Crystal record: ZrCd6 (Fm-3m)

This crystal was derived from ZrIn6 (Fm-3m; itself a constructed crystal) by replacing In by Tl, then replacing Tl by Cd.

Method
Our DFT code relaxed the cell in r2SCAN, with our DFT code's soft PAW datasets, plane waves to 500 eV, Gaussian smearing of 0.1 eV. A copy was also relaxed with the hybrid HSE06 (our DFT code), PBEsol (our DFT code) and the machine-learned potential PET-MAD-S 1.6.

Computing times, on virtual CPUs of a shared AMD EPYC server
Method | k-points | One run
r2SCAN (our DFT code) | 7×7×7 | 29 s on 1 CPU
r2SCAN (VASP) | 7×7×7 | not given
PBEsol (our DFT code) | 7×7×7 | 22 s on 1 CPU
r2SCAN+rVV10+SOC (our DFT code) | 7×7×7 | 43 s on 2 CPUs
r2SCAN-L (VASP) | 7×7×7 | not given
HSE06 (our DFT code) | 7×7×7 | 33 s on 8 CPUs
PET-MAD-S 1.6 | n/a | under 1 s on 1 CPU
One run is the wall time to compute the 7-atom cell from scratch, at fixed geometry with those k-points, plus any analysis of its bands, orbitals and charges, which differs between methods.

HSE06 tends to make a metal's bands too wide and its moments too large, so a GGA is often nearer to measurement. The density of states is a broadened average over interpolated bands, and can be 20% or more from the value at the Fermi level itself.

Structure
data_ZrCd6
_symmetry_space_group_name_H-M 'Fm-3m'
_symmetry_Int_Tables_number 225
_cell_length_a 8.753
_cell_length_b 8.753
_cell_length_c 8.753
_cell_angle_alpha 90
_cell_angle_beta 90
_cell_angle_gamma 90
loop_
_atom_site_label
_atom_site_fract_x
_atom_site_fract_y
_atom_site_fract_z
Zr1 0 0 0
Cd1 0 0.25 0.25

Properties
Property | r2SCAN | HSE06 | PBEsol | PET-MAD-S 1.6
Formation energy (eV/atom) | −0.008 | 0.000 | 0.018 | 0.023
Volume per atom (Å³) | 23.95 | 24.41 | 23.14 | 24.00
Bulk modulus (GPa) | n/a | n/a | n/a | 51
Density of states within 0.4 eV of E_F (states/eV per atom) | 0.76 | 0.63 | 0.84 | n/a

It has no band gap in r2SCAN, and the states at the Fermi level are mainly Zr d and Cd p. It has none in HSE06 either.

Stability
At 0 K, PET-MAD-S 1.6 finds it unstable, with imaginary vibration at the zone centre (down to 30i cm⁻¹).